Relaxed structures: Fm-3m Cu(100) on P4/mmm MnPt(001)

5 cells of Cu(100) on 2 of MnPt(001), with [031] along [010]; the film is strained by +0.1% and +0.1% in the plane and −0.1% along its normal. The learned potential PET-MAD placed the film on the substrate, for up to three pairs of terminations. DFT then relaxed up to 6 Å on each side of the interface, with the rest of the substrate held and the rest of the film rigid, and the same atoms of each slab alone.

The interface (Cu35Mn16Pt16), relaxed in r2SCAN+rVV10:
67
Lattice="3.9959 3.9959 0 -3.9959 3.9959 0 0 0 38.4" pbc="T T F"
Pt 0 1.998 6.533
Pt -1.998 3.996 6.533
Pt 1.998 3.996 6.533
Pt 0 5.994 6.533
Mn 0 0 8.357
Mn -1.998 1.998 8.357
Mn 1.998 1.998 8.357
Mn 0 3.996 8.357
Pt 0 1.998 10.182
Pt -1.998 3.996 10.182
Pt 1.998 3.996 10.182
Pt 0 5.994 10.182
Mn 0 0 12.006
Mn -1.998 1.998 12.006
Mn 1.998 1.998 12.006
Mn 0 3.996 12.006
Pt 0 1.998 13.83
Pt -1.998 3.996 13.83
Pt 1.998 3.996 13.83
Pt 0 5.994 13.83
Mn 1.997 2 15.634
Mn 0.002 3.996 15.624
Mn 3.994 3.997 15.624
Mn 1.999 5.992 15.619
Pt -0.011 2.002 17.461
Pt -2.002 3.986 17.459
Pt 2.002 4.007 17.462
Pt 0.01 5.99 17.46
Mn -3.993 3.998 19.217
Mn -0.003 3.995 19.217
Mn -1.995 5.994 19.204
Mn 1.995 5.994 19.322
Cu -0.357 2.693 21.335
Cu -2.705 3.634 21.338
Cu 2.695 4.341 21.334
Cu 0.35 5.285 21.337
Cu -2.002 5.985 21.588
Cu 1.994 5.986 23.129
Cu 0.363 1.159 23.163
Cu 1.163 3.621 23.163
Cu -1.17 4.355 23.163
Cu -0.372 6.818 23.163
Cu -0.402 2.777 24.928
Cu -2.789 3.59 24.927
Cu 2.781 4.387 24.928
Cu 0.394 5.2 24.927
Cu -2.002 5.986 24.897
Cu 0.396 1.191 26.699
Cu 1.195 3.589 26.699
Cu -1.203 4.388 26.699
Cu 1.994 5.986 26.699
Cu -0.403 6.786 26.699
Cu -0.403 2.79 28.449
Cu -2.801 3.589 28.449
Cu 2.793 4.388 28.449
Cu 0.396 5.188 28.449
Cu -2.002 5.987 28.449
Cu 0.394 1.189 30.224
Cu 1.193 3.587 30.224
Cu -1.204 4.386 30.224
Cu 1.993 5.984 30.224
Cu -0.405 6.784 30.224
Cu -0.404 2.787 31.938
Cu -2.802 3.586 31.938
Cu 2.793 4.385 31.938
Cu 0.395 5.184 31.938
Cu -2.002 5.983 31.938

The strained slab of Fm-3m Cu(100) alone (Cu35), relaxed in r2SCAN+rVV10:
35
Lattice="3.9959 3.9959 0 -3.9959 3.9959 0 0 0 24" pbc="T T F"
Cu -0.404 2.787 6.728
Cu -2.801 3.585 6.728
Cu 2.793 4.385 6.728
Cu 0.396 5.184 6.728
Cu -2.002 5.983 6.728
Cu 0.396 1.188 8.451
Cu 1.195 3.586 8.452
Cu -1.203 4.385 8.451
Cu 1.994 5.984 8.452
Cu -0.404 6.783 8.451
Cu -0.404 2.787 10.228
Cu -2.801 3.586 10.228
Cu 2.793 4.385 10.228
Cu 0.396 5.185 10.228
Cu -2.002 5.984 10.228
Cu 0.396 1.189 12.001
Cu 1.195 3.586 12.001
Cu -1.202 4.386 12.001
Cu 1.994 5.984 12.001
Cu -0.403 6.783 12.001
Cu -0.403 2.788 13.751
Cu -2.801 3.587 13.751
Cu 2.794 4.386 13.751
Cu 0.396 5.185 13.751
Cu -2.002 5.984 13.751
Cu 0.394 1.187 15.525
Cu 1.193 3.584 15.525
Cu -1.204 4.383 15.525
Cu 1.993 5.982 15.525
Cu -0.405 6.781 15.525
Cu -0.404 2.784 17.24
Cu -2.802 3.583 17.24
Cu 2.793 4.383 17.24
Cu 0.395 5.182 17.24
Cu -2.002 5.981 17.24

The interface (Cu35Mn16Pt16), relaxed in r2SCAN+rVV10:
67
Lattice="3.9959 3.9959 0 -3.9959 3.9959 0 0 0 40.32" pbc="T T F"
Mn 0 0 7.439
Mn -1.998 1.998 7.439
Mn 1.998 1.998 7.439
Mn 0 3.996 7.439
Pt 0 1.998 9.264
Pt -1.998 3.996 9.264
Pt 1.998 3.996 9.264
Pt 0 5.994 9.264
Mn 0 0 11.088
Mn -1.998 1.998 11.088
Mn 1.998 1.998 11.088
Mn 0 3.996 11.088
Pt 0 1.998 12.912
Pt -1.998 3.996 12.912
Pt 1.998 3.996 12.912
Pt 0 5.994 12.912
Mn 0 0 14.737
Mn -1.998 1.998 14.737
Mn 1.998 1.998 14.737
Mn 0 3.996 14.737
Pt 0 1.998 16.55
Pt -1.998 3.996 16.553
Pt 1.998 3.997 16.551
Pt 0.001 5.994 16.554
Mn -0.003 0.003 18.397
Mn -1.994 1.998 18.406
Mn 1.993 2 18.399
Mn 0.004 3.993 18.396
Pt 0.005 1.925 20.186
Pt -1.928 4.001 20.166
Pt 1.928 3.993 20.181
Pt -0.007 6.061 20.162
Cu 2.011 2.056 22.099
Cu -0.456 2.968 22.371
Cu -2.874 3.613 22.394
Cu 2.878 4.55 22.384
Cu 0.48 5.207 22.406
Cu 0.436 1.308 24.105
Cu -1.983 2.085 24.146
Cu 1.231 3.645 24.106
Cu -1.214 4.507 24.108
Cu -0.425 6.855 24.109
Cu 2.006 2.08 25.91
Cu -0.388 2.887 25.888
Cu -2.795 3.682 25.886
Cu 2.812 4.477 25.887
Cu 0.407 5.272 25.884
Cu 0.408 1.282 27.669
Cu -1.989 2.081 27.669
Cu 1.208 3.68 27.669
Cu -1.19 4.479 27.669
Cu -0.391 6.876 27.669
Cu 2.007 2.082 29.419
Cu -0.391 2.881 29.419
Cu -2.788 3.68 29.419
Cu 2.806 4.479 29.419
Cu 0.409 5.278 29.419
Cu 0.407 1.28 31.194
Cu -1.991 2.079 31.194
Cu 1.206 3.678 31.194
Cu -1.192 4.477 31.194
Cu -0.392 6.874 31.194
Cu 2.006 2.078 32.909
Cu -0.392 2.877 32.909
Cu -2.789 3.677 32.909
Cu 2.805 4.476 32.909
Cu 0.408 5.275 32.909
